Relaxed surfaces of LiGeTe2 (P2/m)

Miller indices refer to the conventional cell with roughly a = 7.2 Å, b = 4.1 Å, c = 7.4 Å, beta = 109.1°. A slab's termination, or an adsorbate's site, needn't be the most stable one. Unless it was free, the lattice is the bulk crystal's, which may come from another functional.

A (001) slab (8 Ge, 8 Li and 16 Te atoms), relaxed in r2SCAN+rVV10:
32
Lattice="7.2525 0 0 0 8.0815 0 0 0 29.5958" pbc="T T F"
Li 1.566 2.02 7.807
Te 6.08 2.02 8.702
Te 5.898 6.061 8.875
Te 2.607 4.107 9.097
Te 2.607 8.015 9.097
Ge 0.168 4.087 9.726
Ge 0.168 8.035 9.726
Li 3.456 2.02 11.005
Li 3.696 6.061 11.054
Ge 7.075 0.015 12.138
Ge 7.075 4.026 12.138
Te 4.687 0.012 12.94
Te 4.687 4.029 12.94
Te 1.259 6.061 13.041
Te 1.261 2.02 13.089
Li 5.801 2.02 14.824
Li 5.845 6.061 14.771
Te 3.132 6.061 16.507
Te 3.134 2.02 16.555
Te 6.958 4.053 16.656
Te 6.958 8.07 16.656
Ge 4.571 4.055 17.457
Ge 4.571 8.067 17.457
Li 0.696 2.02 18.542
Li 0.937 6.061 18.591
Ge 4.225 0.046 19.87
Ge 4.225 3.995 19.87
Te 1.785 0.067 20.499
Te 1.785 3.974 20.499
Te 5.747 2.02 20.721
Te 5.565 6.061 20.894
Li 2.827 6.061 21.788
